Relaxed structures from a DFT study of CHNH adsorbed on Si-terminated IrSi(011) (axes b < a < c)

They can include metastable forms and reference structures, such as a clean host or a free molecule. Learned potentials proposed many of the starting structures, and made any amorphous part.

A slab (CH2Ir48NSi48), relaxed in rev-vdW-DF2 with the first 48 atoms held:
100
Lattice="13.176 0 0 -5.5698 11.9409 0 0 0 22.5" pbc="T T F"
Si 6.923 2.416 6
Si -0.296 2.818 6
Si 2.237 5.401 6
Si 8.194 5.803 6
Si -2.449 8.386 6
Si 3.507 8.788 6
Si 6.04 11.371 6
Si -1.179 11.774 6
Ir 0.398 0.6 6.788
Ir 4.62 2.107 6.788
Ir 8.888 3.585 6.788
Ir -0.066 5.092 6.788
Ir 4.201 6.571 6.788
Ir 8.423 8.078 6.788
Ir -0.485 9.556 6.788
Ir 3.737 11.063 6.788
Ir 6.696 0.194 7.05
Ir 10.963 1.672 7.05
Ir 2.009 3.179 7.05
Ir 6.277 4.657 7.05
Ir -2.677 6.164 7.05
Ir 1.59 7.643 7.05
Ir 5.812 9.15 7.05
Ir -3.096 10.628 7.05
Si 2.703 0.961 7.837
Si 8.66 1.364 7.837
Si 11.193 3.947 7.837
Si 3.973 4.349 7.837
Si 6.506 6.932 7.837
Si -0.713 7.334 7.837
Si 1.82 9.917 7.837
Si 7.777 10.319 7.837
Si 12.434 0.724 8.916
Si 5.215 1.126 8.916
Si 7.747 3.709 8.916
Si 0.528 4.111 8.916
Si 3.061 6.694 8.916
Si 9.018 7.096 8.916
Si -1.625 9.68 8.916
Si 4.331 10.082 8.916
Ir 10.131 0.415 9.704
Ir 1.222 1.894 9.704
Ir 5.444 3.401 9.704
Ir 9.712 4.879 9.704
Ir 0.758 6.386 9.704
Ir 5.025 7.864 9.704
Ir -3.929 9.371 9.704
Ir 0.339 10.849 9.704
Ir 7.527 1.506 9.914
Ir -1.377 2.976 9.913
Ir 2.839 4.489 9.912
Ir 7.112 5.957 9.913
Ir -1.848 7.476 9.912
Ir 2.433 8.951 9.913
Ir -2.257 11.928 9.911
Ir 6.641 10.456 9.985
Si 3.515 2.274 10.748
Si -1.173 5.256 10.739
Si 4.832 5.63 10.739
Si 7.315 8.238 10.727
Si 0.137 8.623 10.738
Si 2.632 11.23 10.737
Si -4.529 11.609 10.739
Si 9.509 2.652 10.753
Si 0.114 2.151 11.886
Si 6.143 2.501 11.888
Si 8.593 5.131 11.881
Si 1.45 5.485 11.878
Si 3.961 8.105 11.883
Si -3.233 8.48 11.874
Si -0.763 11.104 11.88
Si 5.26 11.481 11.875
Ir 6.853 0.288 12.586
Ir 10.99 1.864 12.611
Ir 2.168 3.279 12.597
Ir 6.296 4.824 12.614
Ir -2.533 6.269 12.57
Ir 1.625 7.826 12.575
Ir -3.057 10.807 12.602
Ir 4.203 1.348 12.807
Ir 8.382 2.888 12.816
Ir -0.488 4.345 12.808
Ir 3.692 5.862 12.766
Ir 7.968 7.328 12.777
Ir -0.989 8.854 12.801
Ir 5.909 9.3 12.77
Ir 3.304 10.321 12.817
Ir 7.51 11.835 12.779
Si 9.102 0.659 13.42
Si 1.863 1.062 13.408
Si 4.418 3.629 13.425
Si 10.354 4.061 13.416
Si -0.267 6.624 13.405
Si 8.27 9.587 13.427
Si 0.981 10.012 13.414
Si 5.687 6.942 13.558
C 5.399 9.092 14.681
N 5.366 7.845 15.118
H 5.153 9.907 15.376
H 5.073 7.595 16.067

A slab (CH2Ir48NSi48), relaxed in rev-vdW-DF2 with the first 48 atoms held:
100
Lattice="13.176 0 0 -5.5698 11.9409 0 0 0 22.5" pbc="T T F"
Si 6.923 2.416 6
Si -0.296 2.818 6
Si 2.237 5.401 6
Si 8.194 5.803 6
Si -2.449 8.386 6
Si 3.507 8.788 6
Si 6.04 11.371 6
Si -1.179 11.774 6
Ir 0.398 0.6 6.788
Ir 4.62 2.107 6.788
Ir 8.888 3.585 6.788
Ir -0.066 5.092 6.788
Ir 4.201 6.571 6.788
Ir 8.423 8.078 6.788
Ir -0.485 9.556 6.788
Ir 3.737 11.063 6.788
Ir 6.696 0.194 7.05
Ir 10.963 1.672 7.05
Ir 2.009 3.179 7.05
Ir 6.277 4.657 7.05
Ir -2.677 6.164 7.05
Ir 1.59 7.643 7.05
Ir 5.812 9.15 7.05
Ir -3.096 10.628 7.05
Si 2.703 0.961 7.837
Si 8.66 1.364 7.837
Si 11.193 3.947 7.837
Si 3.973 4.349 7.837
Si 6.506 6.932 7.837
Si -0.713 7.334 7.837
Si 1.82 9.917 7.837
Si 7.777 10.319 7.837
Si 12.434 0.724 8.916
Si 5.215 1.126 8.916
Si 7.747 3.709 8.916
Si 0.528 4.111 8.916
Si 3.061 6.694 8.916
Si 9.018 7.096 8.916
Si -1.625 9.68 8.916
Si 4.331 10.082 8.916
Ir 10.131 0.415 9.704
Ir 1.222 1.894 9.704
Ir 5.444 3.401 9.704
Ir 9.712 4.879 9.704
Ir 0.758 6.386 9.704
Ir 5.025 7.864 9.704
Ir -3.929 9.371 9.704
Ir 0.339 10.849 9.704
Ir 7.519 1.521 9.898
Ir -1.378 2.974 9.903
Ir 2.833 4.486 9.91
Ir 7.11 5.953 9.906
Ir -1.847 7.471 9.912
Ir 6.636 10.454 9.905
Ir -2.263 11.925 9.91
Ir 2.454 8.989 10.007
Si 3.507 2.268 10.726
Si 9.503 2.653 10.729
Si -1.177 5.254 10.732
Si 4.817 5.618 10.731
Si 7.325 8.232 10.723
Si 2.617 11.284 10.693
Si -4.561 11.602 10.725
Si 0.135 8.605 10.756
Si 0.079 2.096 11.871
Si 6.105 2.438 11.871
Si 8.582 5.093 11.878
Si 1.423 5.444 11.89
Si 3.875 7.98 11.868
Si -3.254 8.426 11.879
Si -0.81 11.043 11.874
Si 5.194 11.403 11.871
Ir 6.848 0.21 12.523
Ir 10.937 1.806 12.539
Ir 5.941 9.164 12.534
Ir 2.136 3.219 12.568
Ir 6.272 4.782 12.56
Ir -2.547 6.21 12.577
Ir 1.558 7.743 12.637
Ir -3.119 10.77 12.568
Ir 4.17 1.291 12.769
Ir 8.33 2.843 12.776
Ir -0.525 4.272 12.773
Ir 3.668 5.792 12.801
Ir 7.984 7.272 12.782
Ir -1.032 8.813 12.795
Ir 3.273 10.112 12.751
Ir 7.442 11.79 12.77
Si 1.82 1.011 13.403
Si 4.397 3.561 13.413
Si 10.322 3.983 13.408
Si -0.308 6.547 13.424
Si 5.655 6.959 13.414
Si 8.178 9.56 13.388
Si 0.925 9.984 13.436
Si 9.022 0.667 13.473
C 3.813 10.449 14.637
N 3.827 11.71 15.018
H 4.094 9.666 15.356
H 9.692 0.069 15.951

A slab (CH2Ir48NSi48), relaxed in rev-vdW-DF2 with the first 48 atoms held:
100
Lattice="13.176 0 0 -5.5698 11.9409 0 0 0 22.5" pbc="T T F"
Si 6.923 2.416 6
Si -0.296 2.818 6
Si 2.237 5.401 6
Si 8.194 5.803 6
Si -2.449 8.386 6
Si 3.507 8.788 6
Si 6.04 11.371 6
Si -1.179 11.774 6
Ir 0.398 0.6 6.788
Ir 4.62 2.107 6.788
Ir 8.888 3.585 6.788
Ir -0.066 5.092 6.788
Ir 4.201 6.571 6.788
Ir 8.423 8.078 6.788
Ir -0.485 9.556 6.788
Ir 3.737 11.063 6.788
Ir 6.696 0.194 7.05
Ir 10.963 1.672 7.05
Ir 2.009 3.179 7.05
Ir 6.277 4.657 7.05
Ir -2.677 6.164 7.05
Ir 1.59 7.643 7.05
Ir 5.812 9.15 7.05
Ir -3.096 10.628 7.05
Si 2.703 0.961 7.837
Si 8.66 1.364 7.837
Si 11.193 3.947 7.837
Si 3.973 4.349 7.837
Si 6.506 6.932 7.837
Si -0.713 7.334 7.837
Si 1.82 9.917 7.837
Si 7.777 10.319 7.837
Si 12.434 0.724 8.916
Si 5.215 1.126 8.916
Si 7.747 3.709 8.916
Si 0.528 4.111 8.916
Si 3.061 6.694 8.916
Si 9.018 7.096 8.916
Si -1.625 9.68 8.916
Si 4.331 10.082 8.916
Ir 10.131 0.415 9.704
Ir 1.222 1.894 9.704
Ir 5.444 3.401 9.704
Ir 9.712 4.879 9.704
Ir 0.758 6.386 9.704
Ir 5.025 7.864 9.704
Ir -3.929 9.371 9.704
Ir 0.339 10.849 9.704
Ir 7.529 1.504 9.915
Ir 2.833 4.482 9.903
Ir 7.109 5.953 9.91
Ir -1.852 7.497 9.931
Ir 2.426 8.941 9.914
Ir 6.635 10.454 9.909
Ir -2.262 11.924 9.905
Ir -1.349 3.002 9.989
Si 3.515 2.26 10.728
Si 9.506 2.635 10.747
Si -1.179 5.309 10.652
Si 4.809 5.631 10.728
Si 7.312 8.235 10.723
Si 0.156 8.613 10.733
Si 2.622 11.226 10.736
Si -4.554 11.591 10.724
Si 0.076 2.02 11.873
Si 6.101 2.443 11.876
Si 8.568 5.038 11.888
Si 1.395 5.425 11.87
Si 3.875 8.054 11.88
Si -3.274 8.412 11.862
Si -0.792 11.065 11.878
Si 5.218 11.386 11.886
Ir 2.124 3.204 12.534
Ir -2.565 6.183 12.494
Ir 6.825 0.238 12.586
Ir 10.92 1.748 12.588
Ir -0.6 4.176 12.616
Ir 6.252 4.786 12.563
Ir 1.57 7.751 12.609
Ir 5.937 9.175 12.564
Ir -3.103 10.749 12.559
Ir 4.166 1.298 12.791
Ir 8.329 2.822 12.783
Ir 3.642 5.809 12.782
Ir 7.966 7.251 12.766
Ir -1.036 8.807 12.752
Ir 3.273 10.23 12.771
Ir 7.47 11.757 12.784
Si 9.07 0.561 13.435
Si 1.837 0.993 13.416
Si 4.373 3.579 13.4
Si -0.333 6.598 13.402
Si 5.624 6.969 13.405
Si 8.195 9.525 13.407
Si 0.937 9.958 13.414
Si 10.291 3.897 13.558
C -2.314 5.379 14.524
N -0.814 5.305 14.562
H 10.399 5.947 15.339
H -0.357 4.924 15.396
